Relaxed structures from a DFT study of Mg on Al's site at the antiphase boundary on (110) in RhAl (Pm-3m)

They can include metastable forms and reference structures, such as a clean host or a free molecule. Learned potentials proposed many of the starting structures, and made any amorphous part.

A guest at one site (Al65MgRh66), relaxed in r2SCAN:
132
Lattice="0 8.4251 0 -8.9361 0 0 -1.4894 0.828 23.3657" pbc="T T T"
Rh -8.933 1.668 0.916
Rh -5.954 1.668 0.917
Rh -2.976 1.668 0.916
Al -7.444 3.774 0.921
Al -4.465 3.774 0.921
Al -1.486 3.774 0.921
Rh -8.933 5.881 0.916
Rh -5.954 5.88 0.917
Rh -2.976 5.88 0.916
Al -7.444 7.986 0.921
Al -4.465 7.986 0.921
Al -1.486 7.986 0.92
Al -7.444 1.668 3.029
Al -4.465 1.668 3.028
Al -1.487 1.668 3.029
Rh -8.934 3.775 3.012
Rh -5.955 3.775 3.014
Rh -2.976 3.775 3.013
Al -7.444 5.88 3.029
Al -4.465 5.88 3.03
Al -1.487 5.88 3.029
Rh -8.934 7.988 3.012
Rh -5.955 7.987 3.014
Rh -2.976 7.987 3.014
Rh -8.934 1.668 5.106
Rh -5.954 1.667 5.108
Rh -2.978 1.667 5.108
Al -7.444 3.772 5.137
Al -4.465 3.771 5.139
Al -1.487 3.772 5.137
Rh -8.934 5.88 5.104
Rh -5.955 5.879 5.109
Rh -2.977 5.879 5.109
Al -7.444 7.983 5.138
Al -4.465 7.984 5.139
Al -1.487 7.983 5.138
Rh -8.933 3.773 7.184
Rh -5.954 3.759 7.193
Rh -2.977 3.759 7.193
Rh -8.934 7.971 7.185
Rh -5.954 7.974 7.194
Rh -2.978 7.974 7.195
Al -7.439 1.655 7.254
Al -4.465 1.653 7.274
Al -1.491 1.655 7.254
Al -7.444 5.867 7.266
Al -4.465 5.866 7.262
Al -1.486 5.867 7.266
Rh -8.932 1.596 9.238
Rh -5.963 1.577 9.306
Rh -2.965 1.577 9.307
Rh -8.932 5.798 9.3
Rh -5.947 5.786 9.293
Rh -2.981 5.786 9.293
Al -7.448 3.705 9.383
Al -4.466 3.692 9.386
Al -1.483 3.705 9.383
Al -7.437 7.906 9.379
Al -4.466 7.914 9.389
Al -1.495 7.906 9.379
Mg -8.933 0.456 11.602
Al -5.961 0.457 11.617
Al -2.968 0.457 11.617
Al -8.933 4.676 11.614
Al -5.943 4.672 11.61
Al -2.987 4.671 11.61
Rh -7.412 2.624 11.688
Rh -4.467 2.577 11.695
Rh -1.519 2.625 11.688
Rh -7.403 6.747 11.687
Rh -1.529 6.746 11.687
Rh -4.466 6.796 11.694
Al -8.934 2.5 13.713
Al -5.955 2.507 13.732
Al -2.976 2.507 13.731
Al -8.934 6.729 13.705
Al -5.954 6.718 13.732
Al -2.976 6.718 13.732
Rh -7.446 4.611 13.812
Rh -4.465 4.611 13.801
Rh -1.484 4.611 13.812
Rh -7.423 8.823 13.827
Rh -4.465 8.825 13.801
Rh -1.507 8.824 13.827
Rh -7.444 2.495 15.892
Rh -4.464 2.495 15.888
Rh -1.485 2.495 15.892
Al -8.933 4.601 15.857
Al -5.956 4.601 15.858
Al -2.974 4.602 15.857
Rh -7.445 6.703 15.892
Rh -4.464 6.705 15.887
Rh -1.484 6.703 15.892
Al -8.933 8.813 15.855
Al -5.953 8.814 15.86
Al -2.976 8.813 15.86
Al -8.933 2.492 17.966
Al -5.955 2.492 17.966
Al -2.974 2.493 17.966
Rh -7.443 4.597 17.986
Rh -4.465 4.598 17.983
Rh -1.486 4.597 17.986
Al -8.933 6.704 17.966
Al -5.955 6.704 17.965
Al -2.974 6.704 17.965
Rh -7.443 8.81 17.984
Rh -4.465 8.81 17.983
Rh -1.486 8.81 17.984
Rh -7.443 2.492 20.081
Rh -4.465 2.492 20.079
Rh -1.486 2.492 20.081
Al -8.933 4.599 20.076
Al -5.954 4.599 20.075
Al -2.976 4.599 20.075
Rh -7.443 6.705 20.081
Rh -4.465 6.705 20.079
Rh -1.486 6.705 20.08
Al -8.933 8.811 20.075
Al -5.955 8.811 20.075
Al -2.975 8.811 20.075
Al -8.933 2.494 22.181
Al -5.954 2.494 22.181
Al -2.976 2.494 22.18
Rh -7.444 4.6 22.182
Rh -4.465 4.6 22.181
Rh -1.486 4.6 22.181
Al -8.933 6.707 22.181
Al -5.954 6.706 22.18
Al -2.976 6.707 22.181
Rh -7.444 8.813 22.181
Rh -4.465 8.813 22.181
Rh -1.486 8.813 22.181

A guest at one site (Al65MgRh66), relaxed in r2SCAN:
132
Lattice="0 8.4251 0 -8.9361 0 0 -1.4894 0.828 23.3657" pbc="T T T"
Rh -8.933 1.667 0.919
Rh -5.955 1.667 0.918
Rh -2.976 1.667 0.918
Al -7.444 3.773 0.922
Al -4.465 3.773 0.922
Al -1.486 3.773 0.922
Rh -8.933 5.88 0.919
Rh -5.955 5.88 0.919
Rh -2.976 5.88 0.919
Al -7.444 7.985 0.922
Al -4.465 7.985 0.922
Al -1.487 7.985 0.922
Al -7.444 1.666 3.031
Al -4.466 1.666 3.031
Al -1.487 1.666 3.031
Rh -8.934 3.773 3.016
Rh -5.955 3.773 3.016
Rh -2.976 3.773 3.016
Al -7.444 5.879 3.032
Al -4.466 5.879 3.032
Al -1.487 5.879 3.032
Rh -8.934 7.986 3.016
Rh -5.955 7.986 3.016
Rh -2.976 7.986 3.016
Rh -8.934 1.665 5.111
Rh -5.956 1.664 5.111
Rh -2.977 1.664 5.11
Al -7.444 3.769 5.141
Al -4.466 3.769 5.14
Al -1.487 3.769 5.141
Rh -8.934 5.877 5.111
Rh -5.956 5.877 5.111
Rh -2.976 5.877 5.111
Al -7.444 7.981 5.141
Al -4.466 7.981 5.141
Al -1.487 7.981 5.141
Rh -8.934 3.759 7.194
Rh -5.954 3.758 7.195
Rh -2.977 3.758 7.195
Rh -8.934 7.971 7.196
Rh -5.955 7.97 7.194
Rh -2.976 7.97 7.194
Al -7.444 1.651 7.266
Al -4.465 1.65 7.264
Al -1.486 1.651 7.266
Al -7.444 5.864 7.269
Al -4.465 5.863 7.266
Al -1.486 5.864 7.269
Rh -8.932 1.576 9.296
Rh -5.952 1.571 9.294
Rh -2.976 1.571 9.294
Rh -8.932 5.787 9.3
Rh -5.95 5.79 9.297
Rh -2.977 5.79 9.297
Al -7.442 3.703 9.377
Al -4.466 3.696 9.386
Al -1.489 3.703 9.377
Al -7.447 7.912 9.387
Al -4.466 7.911 9.385
Al -1.484 7.912 9.387
Al -8.933 0.473 11.618
Al -5.954 0.462 11.609
Al -2.975 0.462 11.609
Rh -7.417 2.59 11.643
Rh -1.515 2.59 11.643
Al -8.933 4.664 11.617
Al -5.952 4.677 11.606
Al -2.978 4.677 11.606
Rh -4.466 2.583 11.689
Rh -7.446 6.795 11.679
Rh -4.467 6.797 11.689
Rh -1.487 6.796 11.678
Mg -8.933 2.508 13.741
Al -5.968 2.509 13.721
Al -2.962 2.509 13.721
Al -8.933 6.722 13.723
Al -5.951 6.72 13.725
Al -2.98 6.72 13.725
Rh -7.42 4.647 13.79
Rh -4.465 4.613 13.795
Rh -1.509 4.648 13.79
Rh -7.418 8.79 13.795
Rh -4.465 8.829 13.795
Rh -1.512 8.79 13.795
Al -8.933 4.596 15.844
Al -8.933 8.824 15.844
Rh -7.419 2.495 15.917
Rh -4.464 2.496 15.882
Rh -1.51 2.496 15.917
Al -5.955 4.604 15.853
Al -2.974 4.604 15.853
Rh -7.444 6.707 15.895
Rh -4.464 6.708 15.886
Rh -1.484 6.707 15.895
Al -5.954 8.816 15.854
Al -2.975 8.816 15.854
Al -8.933 2.494 17.964
Al -5.951 2.494 17.967
Al -2.978 2.494 17.967
Rh -7.443 4.602 17.989
Rh -4.464 4.6 17.983
Rh -1.485 4.602 17.989
Al -8.933 6.706 17.966
Al -5.955 6.706 17.966
Al -2.974 6.706 17.966
Rh -7.444 8.808 17.988
Rh -4.464 8.811 17.983
Rh -1.485 8.808 17.988
Rh -7.444 2.493 20.082
Rh -4.465 2.493 20.081
Rh -1.486 2.493 20.082
Al -8.933 4.6 20.076
Al -5.955 4.6 20.075
Al -2.975 4.6 20.075
Rh -7.443 6.705 20.085
Rh -4.465 6.705 20.081
Rh -1.486 6.705 20.085
Al -8.933 8.812 20.076
Al -5.955 8.812 20.075
Al -2.975 8.812 20.075
Al -8.933 2.494 22.182
Al -5.955 2.494 22.182
Al -2.975 2.494 22.182
Rh -7.444 4.6 22.183
Rh -4.465 4.6 22.182
Rh -1.486 4.6 22.183
Al -8.933 6.706 22.183
Al -5.954 6.706 22.182
Al -2.976 6.706 22.182
Rh -7.444 8.813 22.183
Rh -4.465 8.813 22.182
Rh -1.486 8.813 22.183

A guest at one site (Al65MgRh66), relaxed in r2SCAN:
132
Lattice="0 8.4251 0 -8.9361 0 0 -1.4894 0.828 23.3657" pbc="T T T"
Rh -8.934 1.667 0.92
Rh -5.955 1.667 0.921
Rh -2.976 1.667 0.92
Al -7.444 3.773 0.924
Al -4.465 3.773 0.924
Al -1.487 3.773 0.923
Rh -8.934 5.88 0.92
Rh -5.955 5.88 0.92
Rh -2.976 5.879 0.92
Al -7.444 7.985 0.924
Al -4.466 7.985 0.923
Al -1.486 7.985 0.923
Al -7.444 1.665 3.033
Al -4.466 1.665 3.033
Al -1.487 1.665 3.033
Rh -8.934 3.773 3.018
Rh -5.955 3.773 3.018
Rh -2.976 3.773 3.018
Al -7.444 5.878 3.033
Al -4.466 5.878 3.033
Al -1.487 5.878 3.033
Rh -8.934 7.985 3.018
Rh -5.955 7.985 3.018
Rh -2.976 7.985 3.017
Rh -8.934 1.664 5.113
Rh -5.956 1.663 5.113
Rh -2.977 1.663 5.113
Al -7.445 3.768 5.143
Al -4.466 3.768 5.143
Al -1.487 3.768 5.142
Rh -8.934 5.876 5.113
Rh -5.956 5.876 5.113
Rh -2.977 5.876 5.113
Al -7.445 7.98 5.142
Al -4.466 7.98 5.143
Al -1.487 7.98 5.142
Rh -8.934 3.757 7.197
Rh -5.955 3.757 7.198
Rh -2.977 3.757 7.197
Rh -8.934 7.97 7.197
Rh -5.955 7.97 7.198
Rh -2.977 7.97 7.198
Al -7.444 1.65 7.269
Al -4.465 1.65 7.269
Al -1.487 1.65 7.269
Al -7.444 5.862 7.269
Al -4.465 5.862 7.268
Al -1.487 5.862 7.269
Rh -8.932 1.575 9.299
Rh -5.953 1.575 9.301
Rh -2.975 1.575 9.301
Rh -8.932 5.787 9.297
Rh -5.952 5.787 9.299
Rh -2.976 5.787 9.299
Al -7.445 3.699 9.385
Al -4.466 3.697 9.386
Al -1.486 3.699 9.385
Al -7.445 7.91 9.386
Al -4.466 7.91 9.387
Al -1.487 7.91 9.386
Al -8.932 0.461 11.606
Al -5.954 0.461 11.607
Al -2.975 0.461 11.607
Al -8.932 4.673 11.607
Al -5.954 4.674 11.606
Al -2.974 4.674 11.606
Rh -7.446 2.587 11.682
Rh -4.466 2.584 11.687
Rh -1.486 2.587 11.683
Rh -7.447 6.79 11.681
Rh -4.466 6.795 11.688
Rh -1.486 6.79 11.681
Al -8.933 2.499 13.731
Al -5.955 2.511 13.722
Al -2.975 2.511 13.723
Al -8.933 6.734 13.73
Al -5.956 6.722 13.723
Al -2.974 6.722 13.723
Rh -7.445 4.615 13.781
Rh -4.464 4.615 13.791
Rh -1.484 4.615 13.781
Rh -7.417 8.83 13.752
Rh -4.464 8.827 13.794
Rh -1.511 8.83 13.752
Al -5.967 8.818 15.85
Al -2.961 8.817 15.85
Rh -7.419 2.531 15.879
Rh -4.464 2.495 15.881
Rh -1.509 2.532 15.879
Al -8.932 4.605 15.85
Al -5.95 4.605 15.851
Al -2.978 4.605 15.851
Rh -7.418 6.675 15.879
Rh -4.464 6.71 15.88
Rh -1.509 6.675 15.879
Mg -8.932 8.817 15.859
Al -8.933 2.487 17.954
Al -5.955 2.495 17.963
Al -2.974 2.495 17.963
Rh -7.444 4.6 17.991
Rh -4.464 4.6 17.982
Rh -1.484 4.6 17.991
Al -8.933 6.716 17.954
Al -5.955 6.708 17.963
Al -2.974 6.708 17.963
Rh -7.419 8.813 18.016
Rh -4.464 8.813 17.978
Rh -1.509 8.813 18.016
Rh -7.444 2.497 20.087
Rh -4.465 2.495 20.081
Rh -1.486 2.497 20.087
Al -8.933 4.6 20.075
Al -5.955 4.6 20.075
Al -2.974 4.6 20.075
Rh -7.444 6.702 20.086
Rh -4.465 6.705 20.08
Rh -1.486 6.702 20.087
Al -8.933 8.813 20.074
Al -5.952 8.813 20.077
Al -2.978 8.813 20.077
Al -8.933 2.495 22.183
Al -5.955 2.495 22.182
Al -2.975 2.495 22.182
Rh -7.444 4.6 22.187
Rh -4.465 4.601 22.184
Rh -1.486 4.6 22.187
Al -8.933 6.706 22.183
Al -5.955 6.706 22.182
Al -2.975 6.706 22.182
Rh -7.444 8.813 22.185
Rh -4.465 8.813 22.183
Rh -1.486 8.813 22.185

A guest at one site (Al65MgRh66), relaxed in r2SCAN:
132
Lattice="0 8.4251 0 -8.9361 0 0 -1.4894 0.828 23.3657" pbc="T T T"
Rh -8.933 1.67 0.928
Rh -5.955 1.67 0.928
Rh -2.976 1.667 0.922
Al -7.444 3.772 0.925
Al -4.467 3.772 0.925
Al -1.486 3.772 0.925
Rh -8.933 5.875 0.928
Rh -5.955 5.875 0.928
Rh -2.976 5.878 0.922
Al -7.444 7.985 0.924
Al -4.463 7.985 0.925
Al -1.489 7.985 0.925
Al -7.445 1.665 3.035
Al -4.466 1.665 3.034
Al -1.487 1.665 3.034
Rh -8.934 3.772 3.024
Rh -5.955 3.772 3.024
Rh -2.976 3.772 3.02
Al -7.445 5.877 3.035
Al -4.466 5.877 3.034
Al -1.487 5.877 3.034
Rh -8.934 7.985 3.021
Rh -5.955 7.985 3.021
Rh -2.976 7.985 3.02
Rh -8.935 1.663 5.117
Rh -5.956 1.663 5.117
Rh -2.977 1.663 5.116
Al -7.445 3.767 5.145
Al -4.466 3.768 5.144
Al -1.487 3.767 5.144
Rh -8.935 5.876 5.117
Rh -5.956 5.876 5.117
Rh -2.977 5.876 5.116
Al -7.445 7.98 5.145
Al -4.466 7.98 5.144
Al -1.487 7.98 5.144
Rh -8.934 3.757 7.2
Rh -5.955 3.757 7.2
Rh -2.977 3.757 7.2
Rh -8.934 7.969 7.2
Rh -5.955 7.969 7.2
Rh -2.977 7.969 7.2
Al -7.444 1.65 7.272
Al -4.465 1.65 7.271
Al -1.487 1.65 7.271
Al -7.444 5.862 7.272
Al -4.465 5.862 7.271
Al -1.487 5.862 7.271
Rh -8.932 1.576 9.303
Rh -5.953 1.576 9.303
Rh -2.975 1.576 9.302
Rh -8.932 5.788 9.303
Rh -5.953 5.788 9.303
Rh -2.975 5.788 9.302
Al -7.445 3.698 9.387
Al -4.466 3.698 9.387
Al -1.487 3.698 9.387
Al -7.445 7.911 9.387
Al -4.466 7.911 9.387
Al -1.487 7.911 9.387
Al -8.932 0.461 11.607
Al -5.954 0.462 11.607
Al -2.975 0.462 11.607
Al -8.932 4.674 11.606
Al -5.954 4.674 11.607
Al -2.975 4.674 11.607
Rh -7.445 2.583 11.688
Rh -4.466 2.584 11.69
Rh -1.488 2.583 11.688
Rh -7.445 6.797 11.688
Rh -4.466 6.797 11.69
Rh -1.488 6.797 11.689
Al -8.933 2.51 13.721
Al -5.955 2.51 13.722
Al -2.975 2.51 13.722
Al -8.933 6.722 13.721
Al -5.955 6.722 13.722
Al -2.975 6.722 13.722
Rh -7.443 4.615 13.788
Rh -4.464 4.616 13.792
Rh -1.486 4.615 13.788
Rh -7.443 8.828 13.791
Rh -4.464 8.828 13.792
Rh -1.485 8.828 13.791
Al -8.932 4.605 15.849
Al -5.955 4.605 15.849
Al -2.974 4.605 15.849
Al -8.932 8.817 15.85
Al -5.952 8.818 15.849
Al -2.976 8.818 15.849
Rh -7.443 2.501 15.87
Rh -4.464 2.498 15.877
Rh -1.484 2.501 15.87
Rh -7.443 6.705 15.87
Rh -4.464 6.708 15.877
Rh -1.484 6.705 15.87
Rh -7.419 8.813 17.938
Rh -1.51 8.813 17.938
Al -8.932 2.486 17.968
Al -5.955 2.495 17.961
Al -2.974 2.495 17.961
Rh -7.444 4.6 17.964
Rh -4.464 4.6 17.973
Rh -1.484 4.6 17.964
Al -8.932 6.717 17.968
Al -5.955 6.708 17.961
Al -2.973 6.708 17.961
Rh -4.464 8.813 17.977
Rh -7.42 2.53 20.077
Rh -4.465 2.492 20.077
Rh -1.51 2.53 20.077
Al -8.933 4.6 20.072
Al -5.95 4.6 20.072
Al -2.979 4.6 20.072
Rh -7.42 6.67 20.077
Rh -4.465 6.707 20.077
Rh -1.51 6.67 20.077
Mg -8.933 8.813 20.074
Al -5.968 8.813 20.072
Al -2.962 8.813 20.072
Al -8.933 2.485 22.173
Al -5.956 2.494 22.181
Al -2.974 2.494 22.181
Rh -7.445 4.6 22.194
Rh -4.465 4.6 22.185
Rh -1.485 4.6 22.194
Al -8.933 6.715 22.173
Al -5.956 6.707 22.181
Al -2.974 6.707 22.181
Rh -7.42 8.813 22.219
Rh -4.465 8.813 22.18
Rh -1.51 8.813 22.219

A guest at one site (Al65MgRh66), relaxed in r2SCAN:
132
Lattice="0 8.4251 0 -8.9361 0 0 -1.4894 0.828 23.3657" pbc="T T T"
Rh -2.976 1.666 0.918
Al -7.444 3.763 0.915
Al -4.467 3.772 0.923
Al -1.485 3.772 0.923
Rh -8.932 5.879 0.931
Rh -5.956 5.879 0.931
Rh -2.976 5.879 0.922
Al -7.444 7.994 0.915
Al -4.467 7.985 0.923
Al -1.485 7.985 0.923
Rh -8.957 1.666 0.957
Rh -5.931 1.666 0.957
Al -7.445 1.665 3.034
Al -4.464 1.665 3.036
Al -1.489 1.665 3.036
Rh -8.933 3.776 3.027
Rh -5.956 3.776 3.027
Rh -2.976 3.773 3.021
Al -7.445 5.877 3.035
Al -4.467 5.877 3.035
Al -1.486 5.877 3.035
Rh -8.933 7.981 3.027
Rh -5.956 7.981 3.027
Rh -2.977 7.984 3.021
Rh -8.935 1.663 5.118
Rh -5.956 1.663 5.118
Rh -2.977 1.663 5.117
Al -7.445 3.768 5.145
Al -4.467 3.768 5.144
Al -1.487 3.768 5.144
Rh -8.935 5.876 5.121
Rh -5.956 5.876 5.121
Rh -2.977 5.876 5.117
Al -7.445 7.98 5.145
Al -4.467 7.98 5.144
Al -1.487 7.98 5.144
Rh -8.934 3.757 7.202
Rh -5.955 3.757 7.202
Rh -2.977 3.757 7.201
Rh -8.934 7.97 7.202
Rh -5.955 7.97 7.202
Rh -2.977 7.969 7.201
Al -7.444 1.65 7.273
Al -4.466 1.65 7.272
Al -1.486 1.65 7.272
Al -7.444 5.862 7.273
Al -4.465 5.862 7.272
Al -1.486 5.862 7.272
Rh -8.932 1.576 9.304
Rh -5.953 1.576 9.304
Rh -2.975 1.576 9.304
Rh -8.932 5.788 9.304
Rh -5.953 5.788 9.304
Rh -2.975 5.788 9.304
Al -7.445 3.698 9.387
Al -4.466 3.698 9.387
Al -1.487 3.698 9.387
Al -7.445 7.911 9.387
Al -4.466 7.911 9.387
Al -1.487 7.911 9.387
Al -8.932 0.462 11.607
Al -5.954 0.462 11.607
Al -2.975 0.462 11.607
Al -8.932 4.674 11.607
Al -5.954 4.674 11.607
Al -2.975 4.674 11.607
Rh -7.445 2.584 11.69
Rh -4.466 2.584 11.691
Rh -1.488 2.584 11.69
Rh -7.445 6.797 11.69
Rh -4.466 6.797 11.691
Rh -1.488 6.797 11.69
Al -8.933 2.51 13.722
Al -5.954 2.51 13.722
Al -2.975 2.51 13.723
Al -8.933 6.723 13.722
Al -5.954 6.723 13.722
Al -2.975 6.723 13.722
Rh -7.443 4.615 13.792
Rh -4.464 4.615 13.794
Rh -1.486 4.615 13.792
Rh -7.443 8.828 13.792
Rh -4.464 8.828 13.794
Rh -1.486 8.828 13.792
Al -8.932 4.605 15.849
Al -8.932 8.817 15.849
Rh -7.442 2.497 15.876
Rh -4.464 2.497 15.878
Rh -1.485 2.497 15.876
Al -5.954 4.605 15.85
Al -2.974 4.605 15.85
Rh -7.442 6.709 15.874
Rh -4.464 6.709 15.877
Rh -1.485 6.709 15.874
Al -5.954 8.817 15.85
Al -2.974 8.817 15.85
Al -8.932 2.495 17.96
Al -5.952 2.495 17.959
Al -2.977 2.495 17.959
Rh -7.443 4.604 17.967
Rh -4.464 4.601 17.974
Rh -1.485 4.604 17.968
Al -8.932 6.707 17.959
Al -5.955 6.707 17.959
Al -2.974 6.708 17.959
Rh -7.443 8.809 17.968
Rh -4.464 8.812 17.974
Rh -1.485 8.809 17.968
Rh -7.419 2.494 20.038
Rh -1.51 2.493 20.038
Rh -4.465 2.493 20.077
Al -8.933 4.591 20.079
Al -5.956 4.6 20.071
Al -2.974 4.6 20.071
Rh -7.445 6.706 20.063
Rh -4.465 6.706 20.072
Rh -1.485 6.706 20.063
Al -8.933 8.822 20.079
Al -5.956 8.813 20.071
Al -2.974 8.813 20.072
Mg -8.933 2.494 22.18
Al -5.968 2.494 22.18
Al -2.962 2.494 22.18
Rh -7.42 4.637 22.18
Rh -4.465 4.599 22.18
Rh -1.51 4.637 22.18
Al -8.933 6.706 22.18
Al -5.951 6.706 22.18
Al -2.979 6.706 22.18
Rh -7.42 8.776 22.18
Rh -4.465 8.814 22.18
Rh -1.51 8.776 22.18
